Relaxed structures from a DFT study of Ru(CH3C(CH)C(CH2)CH3) adsorbed on Ru/Si-terminated CsCl-type RuSi(110)

They can include metastable forms and reference structures, such as a clean host or a free molecule. Learned potentials proposed many of the starting structures, and made any amorphous part.

A slab (C6H9Ru33Si32), relaxed in rev-vdW-DF2 with the first 32 atoms held:
80
Lattice="10.1525 0 0 -3.3842 9.5719 0 0 0 25" pbc="T T F"
Ru 0.846 1.196 6
Si 3.384 1.196 6
Ru 5.922 1.196 6
Si 8.46 1.196 6
Si 0 3.59 6
Ru 2.538 3.59 6
Si 5.076 3.59 6
Ru 7.614 3.59 6
Ru -0.846 5.982 6
Si 1.692 5.982 6
Ru 4.23 5.982 6
Si 6.768 5.982 6
Si -1.692 8.375 6
Ru 0.846 8.375 6
Si 3.384 8.375 6
Ru 5.922 8.375 6
Si 0 0 8.072
Ru 2.538 0 8.072
Si 5.076 0 8.072
Ru 7.614 0 8.072
Ru -0.846 2.393 8.072
Si 1.692 2.393 8.072
Ru 4.23 2.393 8.072
Si 6.768 2.393 8.072
Si -1.692 4.786 8.072
Ru 0.846 4.786 8.072
Si 3.384 4.786 8.072
Ru 5.922 4.786 8.072
Ru -2.538 7.179 8.072
Si 0 7.179 8.072
Ru 2.538 7.179 8.072
Si 5.076 7.179 8.072
Ru 0.854 1.197 10.088
Ru 5.884 1.22 10.132
Ru 2.553 3.579 10.101
Ru 7.615 3.577 10.1
Ru -0.85 5.987 10.074
Ru 4.226 5.98 10.079
Ru 0.851 8.379 10.102
Ru 5.936 8.366 10.067
Si 3.378 1.189 10.203
Si 8.466 1.197 10.191
Si -0.003 3.592 10.177
Si 5.079 3.596 10.223
Si 1.69 5.983 10.171
Si 6.774 5.987 10.162
Si -1.695 8.369 10.173
Si 3.394 8.375 10.194
Ru 7.649 0.003 12.127
Ru -0.804 2.398 12.134
Ru 0.816 4.812 12.109
Ru 5.948 4.846 12.112
Ru 2.543 7.141 12.126
Ru 7.607 7.175 12.119
Ru -0.876 9.543 12.124
Si 1.695 2.435 12.238
Ru 4.141 2.462 12.247
Si 3.365 4.782 12.234
Si 6.888 2.549 12.31
Si -1.686 4.802 12.314
Si -0.029 7.157 12.28
Si 5.076 7.231 12.259
Si 1.606 9.425 12.281
Si 6.73 9.553 12.251
Ru 5.933 1.134 13.941
H 2.514 0.508 14.321
C 4.427 2.559 14.318
H 4.758 3.52 14.725
C 4.27 1.42 15.199
C 3.103 0.481 15.265
H 0.012 9.013 15.465
H 2.182 8.621 15.634
C 2.735 9.528 15.884
C 5.482 1.215 16.021
H 2.411 0.799 16.066
H 3.707 9.371 16.354
H 5.85 3.32 16.464
H 7.252 2.25 16.725
C 6.157 2.321 16.795
H 5.884 2.225 17.86

A slab (C6H9Ru33Si32), relaxed in rev-vdW-DF2 with the first 32 atoms held:
80
Lattice="10.1525 0 0 -3.3842 9.5719 0 0 0 25" pbc="T T F"
Ru 0.846 1.196 6
Si 3.384 1.196 6
Ru 5.922 1.196 6
Si 8.46 1.196 6
Si 0 3.59 6
Ru 2.538 3.59 6
Si 5.076 3.59 6
Ru 7.614 3.59 6
Ru -0.846 5.982 6
Si 1.692 5.982 6
Ru 4.23 5.982 6
Si 6.768 5.982 6
Si -1.692 8.375 6
Ru 0.846 8.375 6
Si 3.384 8.375 6
Ru 5.922 8.375 6
Si 0 0 8.072
Ru 2.538 0 8.072
Si 5.076 0 8.072
Ru 7.614 0 8.072
Ru -0.846 2.393 8.072
Si 1.692 2.393 8.072
Ru 4.23 2.393 8.072
Si 6.768 2.393 8.072
Si -1.692 4.786 8.072
Ru 0.846 4.786 8.072
Si 3.384 4.786 8.072
Ru 5.922 4.786 8.072
Ru -2.538 7.179 8.072
Si 0 7.179 8.072
Ru 2.538 7.179 8.072
Si 5.076 7.179 8.072
Ru 0.85 1.193 10.109
Ru 5.919 1.198 10.082
Ru 2.507 3.612 10.1
Ru 7.618 3.592 10.081
Ru -0.814 5.953 10.123
Ru 4.237 5.978 10.103
Ru 0.837 8.369 10.075
Ru 5.923 8.376 10.075
Si 3.376 1.188 10.185
Si 8.455 1.192 10.165
Si 0 3.571 10.195
Si 5.08 3.6 10.185
Si 1.707 5.986 10.215
Si 6.772 5.982 10.184
Si -1.687 8.371 10.174
Si 3.392 8.389 10.155
Ru 7.607 0.011 12.113
Ru 4.195 2.426 12.127
Ru 9.258 2.366 12.115
Ru 5.97 4.782 12.137
Ru 7.602 7.2 12.11
Ru 2.562 7.266 12.105
Ru -0.83 9.526 12.138
Si -1.642 4.824 12.248
Si -0.007 7.148 12.244
Si 5.079 0.094 12.283
Si 1.544 2.196 12.309
Si 6.69 2.366 12.25
Ru 0.848 4.823 12.251
Si 3.523 5.022 12.331
Si 5.096 7.221 12.317
Si 6.737 9.542 12.31
Ru 2.723 3.497 13.938
C 1.259 4.946 14.287
H -0.564 2.43 14.495
H 1.611 5.91 14.679
H -1.203 3.955 15.144
C 0.94 3.86 15.2
C -0.412 3.203 15.28
H 3.28 5.232 15.891
C 2.023 3.428 16.044
C 3.252 4.144 15.973
H -0.565 2.706 16.249
H 1.361 1.367 16.278
H 4.132 3.688 16.432
C 1.934 2.137 16.813
H 2.938 1.742 17.019
H 1.441 2.312 17.785

A slab (C6H9Ru33Si32), relaxed in rev-vdW-DF2 with the first 32 atoms held:
80
Lattice="10.1525 0 0 -3.3842 9.5719 0 0 0 25" pbc="T T F"
Ru 0.846 1.196 6
Si 3.384 1.196 6
Ru 5.922 1.196 6
Si 8.46 1.196 6
Si 0 3.59 6
Ru 2.538 3.59 6
Si 5.076 3.59 6
Ru 7.614 3.59 6
Ru -0.846 5.982 6
Si 1.692 5.982 6
Ru 4.23 5.982 6
Si 6.768 5.982 6
Si -1.692 8.375 6
Ru 0.846 8.375 6
Si 3.384 8.375 6
Ru 5.922 8.375 6
Si 0 0 8.072
Ru 2.538 0 8.072
Si 5.076 0 8.072
Ru 7.614 0 8.072
Ru -0.846 2.393 8.072
Si 1.692 2.393 8.072
Ru 4.23 2.393 8.072
Si 6.768 2.393 8.072
Si -1.692 4.786 8.072
Ru 0.846 4.786 8.072
Si 3.384 4.786 8.072
Ru 5.922 4.786 8.072
Ru -2.538 7.179 8.072
Si 0 7.179 8.072
Ru 2.538 7.179 8.072
Si 5.076 7.179 8.072
Ru 0.891 1.169 10.139
Ru 5.899 1.209 10.067
Ru 2.533 3.594 10.07
Ru 7.615 3.592 10.07
Ru -0.846 5.99 10.092
Ru 4.232 5.998 10.084
Ru 0.803 8.411 10.127
Ru 5.973 8.358 10.136
Si 3.391 1.2 10.188
Si 8.43 1.186 10.208
Si -0.006 3.599 10.165
Si 5.066 3.586 10.152
Si 1.691 5.975 10.178
Si 6.761 5.956 10.197
Si -1.679 8.379 10.248
Si 3.388 8.376 10.184
Ru 7.537 0 12.135
Ru -0.847 2.43 12.109
Ru 4.213 2.412 12.104
Ru 5.883 4.724 12.099
Ru 0.863 4.755 12.121
Ru 2.518 7.171 12.112
Si 5.102 0.021 12.236
Si 0.052 0.14 12.241
Si 1.701 2.409 12.204
Ru -2.46 7.059 12.214
Si 0.006 7.13 12.22
Si 6.773 2.354 12.28
Si 3.372 4.792 12.29
Si 8.466 4.757 12.261
Si 5.008 7.07 12.311
Ru -0.802 9.543 12.35
Ru 6.031 8.439 13.896
C 7.494 7.007 14.275
C 2.311 0.767 14.496
H 1.349 1.274 14.619
H 3.189 1.374 14.739
C -1.011 8.948 14.657
H 7.153 6.1 14.79
H 1.153 8.89 14.95
H 0.378 7.285 14.985
C -2.257 8.156 15.005
C 0.249 8.344 15.255
H 0.181 8.397 16.356
C -2.578 8.211 16.498
H 6.643 7.665 16.716
H -2.696 9.249 16.846
H -1.781 7.748 17.107

A slab (C6H9Ru33Si32), relaxed in rev-vdW-DF2 with the first 32 atoms held:
80
Lattice="10.1525 0 0 -3.3842 9.5719 0 0 0 25" pbc="T T F"
Ru 0.846 1.196 6
Si 3.384 1.196 6
Ru 5.922 1.196 6
Si 8.46 1.196 6
Si 0 3.59 6
Ru 2.538 3.59 6
Si 5.076 3.59 6
Ru 7.614 3.59 6
Ru -0.846 5.982 6
Si 1.692 5.982 6
Ru 4.23 5.982 6
Si 6.768 5.982 6
Si -1.692 8.375 6
Ru 0.846 8.375 6
Si 3.384 8.375 6
Ru 5.922 8.375 6
Si 0 0 8.072
Ru 2.538 0 8.072
Si 5.076 0 8.072
Ru 7.614 0 8.072
Ru -0.846 2.393 8.072
Si 1.692 2.393 8.072
Ru 4.23 2.393 8.072
Si 6.768 2.393 8.072
Si -1.692 4.786 8.072
Ru 0.846 4.786 8.072
Si 3.384 4.786 8.072
Ru 5.922 4.786 8.072
Ru -2.538 7.179 8.072
Si 0 7.179 8.072
Ru 2.538 7.179 8.072
Si 5.076 7.179 8.072
Ru 0.848 1.178 10.069
Si 3.376 1.185 10.139
Ru 5.932 1.211 10.073
Ru 2.539 3.603 10.066
Ru 7.595 3.628 10.146
Ru -0.887 6.015 10.13
Ru 4.251 5.973 10.112
Ru 5.968 8.344 10.127
Ru 0.858 8.373 10.074
Si 8.477 1.211 10.226
Si 0.015 3.591 10.16
Si 5.066 3.596 10.212
Si 1.697 5.989 10.172
Si -1.69 8.377 10.201
Si 3.372 8.382 10.17
Si 6.771 5.984 10.269
Ru 2.573 0.012 12.1
Ru 4.138 2.353 12.093
Ru 0.849 4.807 12.098
Ru 2.531 7.186 12.125
Ru 4.223 9.543 12.118
Si 0.013 0.053 12.202
Si 6.525 2.159 12.231
Ru -0.734 2.417 12.152
Si 0.022 7.188 12.209
Si 5.028 7.182 12.155
Si 1.662 2.383 12.305
Si -1.643 4.821 12.279
Si 3.354 4.762 12.253
Ru 5.845 4.824 12.281
Ru -2.536 7.197 12.34
Si 1.675 9.531 12.389
Ru 7.639 3.257 13.832
C -1.788 6.929 14.44
C 6.416 4.647 14.459
H -1.377 5.936 14.639
C 6.961 7.138 14.566
C 6.054 5.978 14.705
H -1.144 7.754 14.759
H 5.531 8.79 14.857
H 5.773 3.892 14.982
H 4.156 7.013 14.979
H -2.909 9.23 15.029
C 6.509 8.434 15.212
H 4.135 5.297 15.435
C 4.752 6.206 15.437
H 6.438 8.29 16.305
H 4.952 6.5 16.481

A slab (C6H9Ru33Si32), relaxed in rev-vdW-DF2 with the first 32 atoms held:
80
Lattice="10.1525 0 0 -3.3842 9.5719 0 0 0 25" pbc="T T F"
Ru 0.846 1.196 6
Si 3.384 1.196 6
Ru 5.922 1.196 6
Si 8.46 1.196 6
Si 0 3.59 6
Ru 2.538 3.59 6
Si 5.076 3.59 6
Ru 7.614 3.59 6
Ru -0.846 5.982 6
Si 1.692 5.982 6
Ru 4.23 5.982 6
Si 6.768 5.982 6
Si -1.692 8.375 6
Ru 0.846 8.375 6
Si 3.384 8.375 6
Ru 5.922 8.375 6
Si 0 0 8.072
Ru 2.538 0 8.072
Si 5.076 0 8.072
Ru 7.614 0 8.072
Ru -0.846 2.393 8.072
Si 1.692 2.393 8.072
Ru 4.23 2.393 8.072
Si 6.768 2.393 8.072
Si -1.692 4.786 8.072
Ru 0.846 4.786 8.072
Si 3.384 4.786 8.072
Ru 5.922 4.786 8.072
Ru -2.538 7.179 8.072
Si 0 7.179 8.072
Ru 2.538 7.179 8.072
Si 5.076 7.179 8.072
Ru 0.855 1.192 10.088
Ru 5.935 1.178 10.077
Ru 7.619 3.581 10.083
Ru -0.847 5.979 10.084
Ru 4.19 5.996 10.119
Ru 0.896 8.345 10.126
Ru 5.915 8.374 10.083
Si 3.401 1.197 10.179
Si 8.469 1.201 10.168
Si -0.027 3.582 10.171
Ru 2.488 3.621 10.152
Si 5.085 3.58 10.175
Si 1.697 5.996 10.249
Si 6.77 5.992 10.161
Si -1.704 8.382 10.175
Si 3.393 8.383 10.211
Ru 7.645 0.043 12.123
Ru -0.819 2.397 12.123
Ru 4.289 2.36 12.107
Ru 5.947 4.807 12.091
Ru 7.582 7.196 12.119
Ru -0.816 9.571 12.112
Si 1.695 2.315 12.239
Ru 0.725 4.926 12.23
Si -0.072 7.224 12.155
Si 5.083 7.194 12.218
Si 6.78 2.418 12.285
Si 3.434 4.723 12.286
Si 8.422 4.781 12.272
Ru 2.579 7.146 12.318
Si -3.364 9.568 12.293
Si 1.719 9.565 12.273
Ru 2.269 3.719 14.074
C 1.085 5.33 14.264
C 1.735 6.636 14.509
H 4.73 5.044 14.625
C 3.149 6.578 14.594
C 3.644 5.164 14.776
H 0.175 5.159 14.868
H -0.096 7.757 14.886
H 3.647 8.665 15.03
H 5.026 7.545 15.088
C 0.941 7.686 15.247
H 1.388 8.687 15.18
C 3.951 7.645 15.305
H 3.396 4.818 15.815
H 0.903 7.399 16.315
H 3.826 7.526 16.398
